Relaxed point defects in Cd5P2O10 (P21/c)

Each is one defect in a periodic cell, named by the atoms that it adds and removes. Nearby atoms may have rearranged, and its site needn't be the most stable one. Unless it was free, the lattice is the bulk crystal's, which may come from another functional.

P in place of one O atom (Cd20O39P9, charge +4, atomic moments summing to 0.6 μB), loosely relaxed in r2SCAN+rVV10:
68
Lattice="6.6552 -5.792 0.3313 6.6552 5.792 0.3313 -2.3144 0 10.814" pbc="T T T"
O 1.574 -0.441 0.265
O 11.672 0.583 0.598
O 8.525 -0.501 0.718
O 7.982 2.431 0.854
Cd 6.2 -2.335 1.298
Cd 6.532 3.965 1.42
P 9.093 -1.659 1.709
P 4.762 0.179 1.687
O 4.081 -1.208 1.797
P 11.325 0.441 2.048
Cd 1.694 0.543 2.238
O 3.82 1.303 2.19
O 10.474 -0.959 2.264
Cd 8.05 1.151 2.521
O 6.038 0.142 2.554
O 10.455 1.557 2.606
O 12.588 0.165 2.886
O 8.226 -1.308 3.08
O 6.146 -2.831 3.491
O 6.11 3.044 3.514
O 1.479 -1.24 3.59
O 1.836 2.218 3.72
Cd 3.705 -2.26 3.758
Cd 3.93 3.359 4.003
P 7.484 -2.436 4.108
O 8.212 2.119 4.468
P 7.298 3.369 4.486
Cd 5.578 -4.862 4.656
Cd 5.628 0.873 4.693
O 4.142 -0.658 5.175
O 7.343 -1.767 5.434
O 3.958 -3.584 5.529
O 10.726 -0.627 5.46
Cd 2.186 -0.034 5.698
O 3.857 2.037 5.753
O 6.79 3.658 5.879
Cd 8.792 0.04 6.013
O 0.229 0.717 6.062
O 6.809 0.661 6.554
P 3.604 -3.344 6.986
Cd 5.395 -0.886 6.965
Cd 5.295 4.977 6.971
O 2.535 -2.237 7.158
P 3.564 2.415 7.201
O 9.202 -2.204 7.623
Cd 7.221 -3.383 7.672
O 4.9 -2.9 7.759
Cd 7.197 2.388 7.802
O 2.896 1.196 7.893
O 4.862 2.822 7.943
O 9.735 1.148 7.965
O 0.471 -1.389 9.031
Cd 2.702 -0.751 8.98
O 4.885 5.502 9.111
O 5.007 -0.224 9.301
O 0.133 1.134 9.341
Cd 9.281 -0.729 9.421
O 7.013 -1.755 9.463
P -0.449 -0.294 9.584
O 7.292 0.764 9.617
Cd 4.41 -3.933 9.784
P 6.396 -0.43 9.876
Cd 4.417 1.883 9.994
O 2.927 -2.485 10.213
O 3.007 3.473 10.525
Cd 1.288 2.286 10.748
O 2.782 0.461 11.024
Cd 7.641 2.833 11.175

P in place of one Cd atom (Cd19O40P9, charge +3), loosely relaxed in r2SCAN+rVV10:
68
Lattice="6.6552 -5.792 0.3313 6.6552 5.792 0.3313 -2.3144 0 10.814" pbc="T T T"
O 1.4 -0.578 0.098
Cd 3.127 -2.445 0.376
O 7.483 -3.536 0.664
O 7.947 2.312 0.939
Cd 6.412 3.83 1.448
P 4.691 0.547 1.555
Cd 6.694 -1.592 1.74
O 3.762 -0.677 1.788
O 10.489 -0.489 1.948
O 3.875 1.824 1.926
Cd 1.688 0.582 1.996
P 11.472 0.652 1.993
O 4.145 -3.833 2.072
Cd 8.472 0.753 2.324
O 6.048 -5.518 2.472
O 5.93 0.382 2.476
O 1.51 -1.232 3.464
Cd 3.873 3.632 3.527
O 8.246 -1.428 3.559
O 6.18 3.014 3.575
O 6.099 -2.724 3.673
Cd 3.762 -2.192 3.666
O 1.635 1.913 3.767
O 8.499 2.125 4.191
P 7.512 -2.577 4.331
P 7.488 3.297 4.385
Cd 5.554 1 4.645
Cd 5.557 -4.708 4.693
O 4.104 -0.655 5.087
O 10.79 -0.495 5.242
Cd 2.161 0.112 5.424
O 3.893 2.294 5.5
O 7.376 -2.241 5.804
Cd 8.783 -0.215 5.906
O 7.157 3.478 5.862
O 0.186 0.517 6.011
O 6.839 0.525 6.318
O 4.823 -3.284 6.727
Cd 5.381 4.708 6.717
Cd 5.429 -1.065 6.789
P 3.594 2.485 6.995
O 9.5 -1.988 7.534
O 2.724 1.312 7.531
Cd 7.113 -3.627 7.698
P 3.645 -3.52 7.655
O 2.687 -2.352 7.703
O 9.545 0.98 7.779
Cd 7.244 2.137 7.76
O 4.931 2.546 7.793
O 4.99 5.319 8.839
O 4.919 -0.249 8.922
Cd 2.564 -0.504 8.957
O 4.372 -3.679 9.114
O 0.506 -1.606 9.097
O 6.825 -1.886 9.17
O 0.376 0.872 9.297
Cd 9.311 -0.692 9.374
P -0.469 -0.425 9.438
O 7.251 0.569 9.515
P 6.219 -0.559 9.725
Cd 4.5 1.971 9.921
O 2.936 3.493 10.464
P 3.944 -3.566 10.591
Cd 0.95 2.668 10.619
O 3.079 -2.331 10.767
O 2.821 0.607 10.911
O 5.899 -0.728 11.213
O 9.714 0.936 11.268
